Relaxed structures: Cmcm YSi(010) on Pmn21 Cu2CdSiS4(010)

6 cells of YSi(010) on 2 of Cu2CdSiS4(010), with [001] along [100]; the film is strained by −1.2% and −3.0% in the plane and +0.9% along its normal. The learned potential PET-MAD placed the film on the substrate, for up to three pairs of terminations. DFT then relaxed up to 6 Å on each side of the interface, with the rest of the substrate held and the rest of the film rigid, and the same atoms of each slab alone.

The interface (16 Cd, 32 Cu, 64 S, 52 Si and 36 Y atoms), relaxed in r2SCAN+rVV10:
200
Lattice="0 7.5793 0 -12.447 0 0 0 0 53.76" pbc="T T F"
S -11.631 1.709 7.241
S -5.407 1.709 7.241
S -11.627 5.879 7.239
S -5.404 5.879 7.239
Cu -9.551 1.845 7.981
Cu -3.327 1.845 7.981
Cu -9.55 5.731 7.986
Cu -3.327 5.731 7.986
S -8.306 7.578 7.989
S -2.083 7.578 7.989
Si -12.382 0.003 8.26
Si -6.158 0.003 8.26
Cd -12.331 3.796 8.494
Cd -6.108 3.796 8.494
S -8.683 3.788 8.65
S -2.46 3.788 8.65
S -11.865 0.005 10.367
Cd -9.312 0.001 10.399
S -5.641 0.005 10.367
Cd -3.089 0.001 10.399
Si -9.292 3.791 10.706
Si -3.068 3.791 10.706
S -11.422 3.792 10.875
S -5.199 3.792 10.875
Cu -12.436 1.859 11.556
Cu -6.212 1.859 11.556
Cu -12.437 5.728 11.554
Cu -6.214 5.728 11.554
S -8.486 2.068 11.686
S -2.263 2.068 11.686
S -8.487 5.515 11.685
S -2.263 5.515 11.685
S -11.607 1.698 13.707
S -5.383 1.698 13.707
S -11.607 5.881 13.707
S -5.383 5.881 13.707
Cu -9.338 1.911 13.816
Cu -3.114 1.911 13.816
Cu -9.338 5.668 13.816
Cu -3.114 5.668 13.816
S -8.313 0 14.547
S -2.09 0 14.547
Si -12.405 0 14.732
Si -6.181 0 14.732
Cd -12.428 3.79 14.92
Cd -6.205 3.79 14.92
S -8.74 3.79 14.991
S -2.517 3.79 14.991
S -11.852 0 16.801
S -5.629 0 16.801
Cd -9.317 0 16.872
Cd -3.093 0 16.872
Si -9.293 3.79 17.06
Si -3.07 3.79 17.06
S -11.425 3.79 17.245
S -5.202 3.79 17.245
Cu -6.226 1.879 17.976
Cu -0.003 1.879 17.976
Cu -6.226 5.7 17.976
Cu -0.003 5.7 17.976
S -8.495 2.091 18.085
S -2.271 2.091 18.085
S -8.495 5.488 18.085
S -2.271 5.488 18.085
S -11.607 1.698 20.122
S -5.383 1.698 20.122
S -11.607 5.881 20.122
S -5.383 5.881 20.122
Cu -9.338 1.911 20.231
Cu -3.114 1.911 20.231
Cu -9.338 5.668 20.231
Cu -3.114 5.668 20.231
S -8.313 0 20.962
S -2.09 0 20.962
Si -12.405 0 21.147
Si -6.181 0 21.147
Cd -12.428 3.79 21.335
Cd -6.205 3.79 21.335
S -8.74 3.79 21.406
S -2.517 3.79 21.406
S -11.852 0 23.216
S -5.629 0 23.216
Cd -9.317 0 23.287
Cd -3.093 0 23.287
Si -9.293 3.79 23.475
Si -3.07 3.79 23.475
S -11.425 3.79 23.66
S -5.202 3.79 23.66
Cu -6.226 1.879 24.391
Cu -0.003 1.879 24.391
Cu -6.226 5.7 24.391
Cu -0.003 5.7 24.391
S -8.495 2.091 24.5
S -2.271 2.091 24.5
S -8.495 5.488 24.5
S -2.271 5.488 24.5
S -5.367 1.706 26.53
S -5.34 5.856 26.486
S -11.689 1.691 26.619
Cu -9.449 1.893 26.584
Cu -9.445 5.624 26.603
S -11.684 5.923 26.625
Cu -3.077 1.798 26.668
Cu -3.056 5.851 26.663
S -8.359 7.554 27.088
Si -6.235 7.545 27.419
S -8.649 3.751 27.597
S -2.542 3.829 27.653
S -2.151 0.036 27.762
Si -0.019 0.021 27.753
Cd -0.012 3.806 27.776
Cd -6.083 3.799 27.855
Cd -9.075 7.561 29.446
S -5.957 7.541 29.503
Si -9.176 3.73 29.635
S -11.604 0.067 29.826
Si -2.728 3.86 29.759
S -11.249 3.878 30.078
S -4.835 3.582 30.225
Cu -6.026 5.472 30.386
Cd -3.578 7.376 30.408
S -1.629 2.256 30.618
S -1.76 5.53 30.616
S -8.334 5.377 30.726
S -8.413 2.11 30.776
Cu -11.878 5.819 31.312
Cu -11.839 1.957 31.353
Cu -3.667 1.978 31.686
Y -1.548 0.124 32.88
Y -9.635 0.164 32.914
Y -9.643 3.901 32.861
Y -1.489 3.921 32.93
Y -5.573 0.124 32.993
Y -5.582 3.949 32.989
Si -11.783 2.002 33.691
Si -11.778 5.835 33.666
Si -3.548 5.807 33.828
Si -7.592 2.022 33.874
Si -3.538 2.068 33.937
Si -7.607 5.854 33.85
Si -11.784 0.132 35.233
Si -11.788 3.93 35.205
Si -7.638 0.14 35.392
Si -3.513 0.121 35.359
Si -7.643 3.936 35.352
Si -3.498 3.957 35.397
Y -9.731 2.036 36.003
Y -1.397 2.028 36.002
Y -9.733 5.819 36.006
Y -1.395 5.828 36.013
Y -5.576 2.045 36.078
Y -5.58 5.824 36.089
Y -11.792 0.14 38.333
Y -7.643 0.14 38.333
Y -3.494 0.14 38.333
Y -11.792 3.93 38.333
Y -7.643 3.93 38.333
Y -3.494 3.93 38.333
Si -9.718 2.033 39.045
Si -5.569 2.033 39.045
Si -1.42 2.033 39.045
Si -9.718 5.822 39.045
Si -5.569 5.822 39.045
Si -1.42 5.822 39.045
Si -9.718 0.139 40.631
Si -5.569 0.139 40.631
Si -1.42 0.139 40.631
Si -9.718 3.929 40.631
Si -5.569 3.929 40.631
Si -1.42 3.929 40.631
Y -11.792 2.034 41.344
Y -7.643 2.034 41.344
Y -3.494 2.034 41.344
Y -11.792 5.824 41.344
Y -7.643 5.824 41.344
Y -3.494 5.824 41.344
Y -9.717 0.14 43.623
Y -5.568 0.14 43.623
Y -1.419 0.14 43.623
Y -9.717 3.929 43.623
Y -5.568 3.929 43.623
Y -1.419 3.929 43.623
Si -11.794 2.034 44.356
Si -7.645 2.034 44.356
Si -3.496 2.034 44.356
Si -11.794 5.824 44.356
Si -7.645 5.824 44.356
Si -3.496 5.824 44.356
Si -11.793 0.138 45.92
Si -7.644 0.138 45.92
Si -3.495 0.138 45.92
Si -11.793 3.927 45.92
Si -7.644 3.927 45.92
Si -3.495 3.927 45.92
Y -9.718 2.036 46.582
Y -5.569 2.036 46.582
Y -1.42 2.036 46.582
Y -9.718 5.825 46.582
Y -5.569 5.825 46.582
Y -1.42 5.825 46.582

The strained slab of Cmcm YSi(010) alone (36 Si and 36 Y atoms), relaxed in r2SCAN+rVV10:
72
Lattice="0 7.5793 0 -12.447 0 0 0 0 26.88" pbc="T T F"
Y -9.709 0.124 6.686
Y -5.56 0.124 6.686
Y -1.411 0.124 6.686
Y -9.709 3.913 6.686
Y -5.56 3.913 6.686
Y -1.411 3.913 6.686
Si -11.784 2.018 7.332
Si -7.635 2.018 7.332
Si -3.486 2.018 7.332
Si -11.784 5.808 7.332
Si -7.635 5.808 7.332
Si -3.486 5.808 7.332
Si -11.784 0.124 8.929
Si -7.635 0.124 8.929
Si -3.486 0.124 8.929
Si -11.784 3.913 8.929
Si -7.635 3.913 8.929
Si -3.486 3.913 8.929
Y -9.709 2.018 9.625
Y -5.56 2.018 9.625
Y -1.411 2.018 9.626
Y -9.709 5.808 9.625
Y -5.56 5.808 9.625
Y -1.411 5.808 9.625
Y -11.784 0.123 11.935
Y -7.635 0.123 11.935
Y -3.486 0.123 11.935
Y -11.784 3.913 11.935
Y -7.635 3.913 11.935
Y -3.486 3.913 11.935
Si -9.709 2.016 12.647
Si -5.56 2.016 12.647
Si -1.411 2.016 12.647
Si -9.709 5.805 12.647
Si -5.56 5.805 12.647
Si -1.411 5.805 12.647
Si -9.709 0.122 14.233
Si -5.56 0.122 14.233
Si -1.411 0.122 14.233
Si -9.709 3.911 14.233
Si -5.56 3.911 14.233
Si -1.411 3.911 14.233
Y -11.783 2.017 14.946
Y -7.634 2.017 14.946
Y -3.485 2.017 14.946
Y -11.783 5.807 14.946
Y -7.634 5.807 14.946
Y -3.485 5.807 14.946
Y -9.708 0.122 17.226
Y -5.559 0.122 17.226
Y -1.41 0.122 17.226
Y -9.708 3.912 17.226
Y -5.559 3.912 17.226
Y -1.41 3.912 17.226
Si -11.786 2.017 17.958
Si -7.636 2.017 17.958
Si -3.488 2.017 17.958
Si -11.786 5.807 17.958
Si -7.636 5.807 17.958
Si -3.488 5.807 17.958
Si -11.785 0.121 19.523
Si -7.636 0.121 19.523
Si -3.487 0.121 19.523
Si -11.785 3.91 19.523
Si -7.636 3.91 19.523
Si -3.487 3.91 19.523
Y -9.71 2.018 20.185
Y -5.561 2.018 20.185
Y -1.411 2.018 20.185
Y -9.71 5.808 20.185
Y -5.561 5.808 20.185
Y -1.411 5.808 20.185
